Relaxed surfaces of GaRh2ScO6 (R3)

Miller indices refer to the conventional cell with roughly a = 5.2 Å, c = 13.8 Å. A slab's termination, or an adsorbate's site, needn't be the most stable one. Unless it was free, the lattice is the bulk crystal's, which may come from another functional.

A (0001) slab (3 Ga, 18 O, 6 Rh and 3 Sc atoms), relaxed in r2SCAN with the first 10 atoms held:
30
Lattice="5.1944 0 0 -2.5972 4.4985 0 0 0 27.8681" pbc="T T F"
Sc 0 2.999 12.016
O 3.666 0.069 12.789
O 0.824 1.289 12.789
O 3.301 3.141 12.789
Rh 2.597 1.5 13.807
Rh 0 0 14.091
O 1.832 0.082 15.087
O 4.208 1.546 15.087
O 1.752 2.871 15.087
Ga 0 2.999 15.852
O 3.25 0.041 8.214
O 1.008 1.664 8.214
O 3.534 2.794 8.214
Sc 0 0 8.569
Rh 0 2.999 9.264
Rh 2.597 1.5 9.385
O -0.74 1.47 10.474
O 1.694 3.123 10.474
O -0.954 4.404 10.474
Ga 0 0 11.426
Sc 2.597 1.5 16.558
O 0.746 1.612 17.393
O -1.574 3.047 17.393
O 0.829 4.339 17.393
Rh 0 0 18.493
Rh 0 2.999 18.653
O -0.799 1.439 19.688
Ga 2.597 1.5 19.75
O 1.75 3.087 19.688
O -0.952 4.471 19.688
